Relaxed surfaces of Hf2SiTeAs2 (P-4m2)

Miller indices refer to the conventional cell with roughly a = 3.7 Å, c = 8.2 Å. A slab's termination, or an adsorbate's site, needn't be the most stable one. Unless it was free, the lattice is the bulk crystal's, which may come from another functional.

A (001) slab (4 As, 4 Hf, 2 Si and 2 Te atoms), relaxed in RPBE with the first 5 atoms held:
12
Lattice="3.864 0 0 0 3.864 0 0 0 29.2934" pbc="T T F"
As 0 1.932 12.633
Hf 1.932 0 13.489
Si 0 0 15.804
Te 1.932 1.932 15.804
Hf 0 1.932 18.12
Te 1.932 1.932 7.148
Si 0 0 7.753
Hf 0 1.932 9.849
As 1.932 0 10.683
As 1.932 0 18.893
Hf 1.932 0 21.472
As 0 1.932 21.777

A (001) slab (4 As, 4 Hf, 2 Si and 2 Te atoms), relaxed in RPBE with the first 6 atoms held:
12
Lattice="3.864 0 0 0 3.864 0 0 0 29.2934" pbc="T T F"
Te 1.932 1.932 5.898
Si 0 0 6.503
Hf 0 1.932 8.599
As 1.932 0 9.433
As 0 1.932 11.383
Hf 1.932 0 12.239
Te 1.932 1.932 14.527
Si 0 0 14.561
Hf 0 1.932 16.763
As 1.932 0 17.587
Hf 1.932 0 20.173
As 0 1.932 20.5

A (001) slab with H added as an adsorbate (16 As, 1 H, 16 Hf, 8 Si and 8 Te atoms), relaxed in RPBE with the first 24 atoms held:
49
Lattice="7.728 0 0 0 7.728 0 0 0 29.2934" pbc="T T F"
As 0 1.932 6.266
As 3.864 1.932 6.266
As 0 5.796 6.266
As 3.864 5.796 6.266
Hf 1.932 0 6.571
Hf 5.796 0 6.571
Hf 1.932 3.864 6.571
Hf 5.796 3.864 6.571
As 1.932 0 9.15
As 5.796 0 9.15
As 1.932 3.864 9.15
As 5.796 3.864 9.15
Hf 0 1.932 9.924
Hf 3.864 1.932 9.924
Hf 0 5.796 9.924
Hf 3.864 5.796 9.924
Si 0 0 12.239
Si 3.864 0 12.239
Te 1.932 1.932 12.239
Te 5.796 1.932 12.239
Si 0 3.864 12.239
Si 3.864 3.864 12.239
Te 1.932 5.796 12.239
Te 5.796 5.796 12.239
Hf 1.931 0 14.547
Hf 5.797 0 14.547
Hf 1.928 3.864 14.536
Hf 5.8 3.864 14.536
As 0 1.936 15.397
As 3.864 1.936 15.376
As 0 5.793 15.397
As 3.864 5.792 15.376
As 1.92 0 17.349
As 5.808 0 17.349
As 1.92 3.864 17.333
As 5.808 3.864 17.333
Hf 3.864 1.935 18.169
Hf 0 1.956 18.204
Hf 0 5.772 18.204
Hf 3.864 5.793 18.169
Si 3.864 0 20.245
Si 0 0 20.295
Si 0 3.864 20.265
Si 3.864 3.864 20.252
Te 1.972 1.977 20.814
Te 5.756 1.977 20.814
Te 1.972 5.751 20.814
Te 5.756 5.751 20.814
H 0 0 21.809

A (001) slab (16 As, 16 Hf, 8 Si and 8 Te atoms), relaxed in RPBE with the first 24 atoms held:
48
Lattice="7.728 0 0 0 7.728 0 0 0 29.2934" pbc="T T F"
As 0 1.932 6.266
As 3.864 1.932 6.266
As 0 5.796 6.266
As 3.864 5.796 6.266
Hf 1.932 0 6.571
Hf 5.796 0 6.571
Hf 1.932 3.864 6.571
Hf 5.796 3.864 6.571
As 1.932 0 9.15
As 5.796 0 9.15
As 1.932 3.864 9.15
As 5.796 3.864 9.15
Hf 0 1.932 9.924
Hf 3.864 1.932 9.924
Hf 0 5.796 9.924
Hf 3.864 5.796 9.924
Si 0 0 12.239
Si 3.864 0 12.239
Te 1.932 1.932 12.239
Te 5.796 1.932 12.239
Si 0 3.864 12.239
Si 3.864 3.864 12.239
Te 1.932 5.796 12.239
Te 5.796 5.796 12.239
Hf 1.932 0 14.543
Hf 5.796 0 14.543
Hf 1.932 3.864 14.544
Hf 5.796 3.864 14.544
As 0 1.932 15.381
As 3.864 1.932 15.381
As 0 5.796 15.381
As 3.864 5.796 15.381
As 1.933 0 17.353
As 5.795 0 17.353
As 1.933 3.864 17.355
As 5.795 3.864 17.355
Hf 0 1.933 18.169
Hf 3.864 1.931 18.173
Hf 0 5.795 18.169
Hf 3.864 5.797 18.173
Si 0 0 20.275
Si 3.864 0 20.281
Si 0 3.864 20.275
Si 3.864 3.864 20.278
Te 1.932 1.933 20.884
Te 5.796 1.933 20.884
Te 1.932 5.796 20.884
Te 5.796 5.796 20.884

A (001) slab with CO added as an adsorbate (16 As, 1 C, 16 Hf, 1 O, 8 Si and 8 Te atoms), relaxed in RPBE with the first 24 atoms held:
50
Lattice="7.728 0 0 0 7.728 0 0 0 29.2934" pbc="T T F"
Te 1.932 1.932 5.898
Te 5.796 1.932 5.898
Te 1.932 5.796 5.898
Te 5.796 5.796 5.898
Si 0 0 6.503
Si 3.864 0 6.503
Si 0 3.864 6.503
Si 3.864 3.864 6.503
Hf 0 1.932 8.599
Hf 3.864 1.932 8.599
Hf 0 5.796 8.599
Hf 3.864 5.796 8.599
As 1.932 0 9.433
As 5.796 0 9.433
As 1.932 3.864 9.433
As 5.796 3.864 9.433
As 0 1.932 11.383
As 3.864 1.932 11.383
As 0 5.796 11.383
As 3.864 5.796 11.383
Hf 1.932 0 12.239
Hf 5.796 0 12.239
Hf 1.932 3.864 12.239
Hf 5.796 3.864 12.239
Si 0.003 0.004 14.55
Te 1.938 1.934 14.534
Te 5.796 1.931 14.532
Te 1.932 5.796 14.534
Te 5.802 5.799 14.532
Si 3.866 7.727 14.55
Si 0.002 3.863 14.55
Si 3.867 3.868 14.55
Hf 3.88 1.919 16.78
Hf 7.72 1.919 16.77
Hf 3.881 5.818 16.768
Hf 7.72 5.812 16.781
As 1.935 0.002 17.601
As 1.937 3.868 17.585
As 5.798 3.867 17.602
As 5.802 0.004 17.663
Hf 1.93 0.004 20.191
Hf 1.928 3.868 20.185
Hf 5.799 3.867 20.194
Hf 5.782 0 20.408
As 3.855 1.942 20.369
As 0.003 5.795 20.362
As 0.012 1.949 20.573
As 3.846 5.782 20.594
C 5.856 0.025 22.702
O 5.9 0.039 23.859

A (001) slab with CO added as an adsorbate (16 As, 1 C, 16 Hf, 1 O, 8 Si and 8 Te atoms), relaxed in RPBE with the first 24 atoms held:
50
Lattice="7.728 0 0 0 7.728 0 0 0 29.2934" pbc="T T F"
Te 1.932 1.932 5.898
Te 5.796 1.932 5.898
Te 1.932 5.796 5.898
Te 5.796 5.796 5.898
Si 0 0 6.503
Si 3.864 0 6.503
Si 0 3.864 6.503
Si 3.864 3.864 6.503
Hf 0 1.932 8.599
Hf 3.864 1.932 8.599
Hf 0 5.796 8.599
Hf 3.864 5.796 8.599
As 1.932 0 9.433
As 5.796 0 9.433
As 1.932 3.864 9.433
As 5.796 3.864 9.433
As 0 1.932 11.383
As 3.864 1.932 11.383
As 0 5.796 11.383
As 3.864 5.796 11.383
Hf 1.932 0 12.239
Hf 5.796 0 12.239
Hf 1.932 3.864 12.239
Hf 5.796 3.864 12.239
Si 0.005 0.002 14.545
Te 1.936 1.932 14.548
Te 5.79 1.932 14.548
Si 0.006 3.861 14.546
Te 1.935 5.797 14.528
Te 5.794 5.796 14.525
Si 3.861 0.001 14.561
Si 3.86 3.862 14.565
Hf 0.013 1.934 16.824
Hf 0.042 5.797 16.78
Hf 3.827 5.793 16.813
Hf 3.84 1.933 16.857
As 5.805 3.916 17.514
As 5.806 7.67 17.516
As 1.926 0 17.706
As 1.92 3.878 17.718
As 3.94 1.899 19.872
As 7.521 1.901 19.872
Hf 5.735 3.945 20.087
Hf 5.717 7.591 20.093
As 3.727 5.763 20.319
Hf 1.797 0.149 20.444
Hf 1.798 3.63 20.448
As 7.673 5.767 20.708
C 2.175 1.764 21.844
O 2.293 2.81 22.515

A (001) slab (16 As, 16 Hf, 8 Si and 8 Te atoms), relaxed in RPBE with the first 24 atoms held:
48
Lattice="7.728 0 0 0 7.728 0 0 0 29.2934" pbc="T T F"
Te 1.932 1.932 5.898
Te 5.796 1.932 5.898
Te 1.932 5.796 5.898
Te 5.796 5.796 5.898
Si 0 0 6.503
Si 3.864 0 6.503
Si 0 3.864 6.503
Si 3.864 3.864 6.503
Hf 0 1.932 8.599
Hf 3.864 1.932 8.599
Hf 0 5.796 8.599
Hf 3.864 5.796 8.599
As 1.932 0 9.433
As 5.796 0 9.433
As 1.932 3.864 9.433
As 5.796 3.864 9.433
As 0 1.932 11.383
As 3.864 1.932 11.383
As 0 5.796 11.383
As 3.864 5.796 11.383
Hf 1.932 0 12.239
Hf 5.796 0 12.239
Hf 1.932 3.864 12.239
Hf 5.796 3.864 12.239
Te 1.939 1.932 14.531
Te 5.785 1.932 14.531
Te 1.921 5.796 14.531
Te 5.803 5.796 14.531
Si 7.726 0.006 14.551
Si 3.862 3.87 14.55
Si 7.726 3.858 14.551
Si 3.862 7.722 14.551
Hf 3.861 1.931 16.788
Hf 7.726 1.932 16.754
Hf 3.862 5.796 16.754
Hf 7.725 5.796 16.788
As 1.929 0 17.597
As 5.794 0 17.597
As 1.93 3.864 17.597
As 5.793 3.863 17.597
Hf 1.93 0.001 20.195
Hf 5.793 0 20.195
As 3.862 1.932 20.169
Hf 1.929 3.864 20.195
Hf 5.794 3.865 20.195
As 7.726 5.796 20.168
As 7.725 1.932 20.721
As 3.861 5.796 20.72
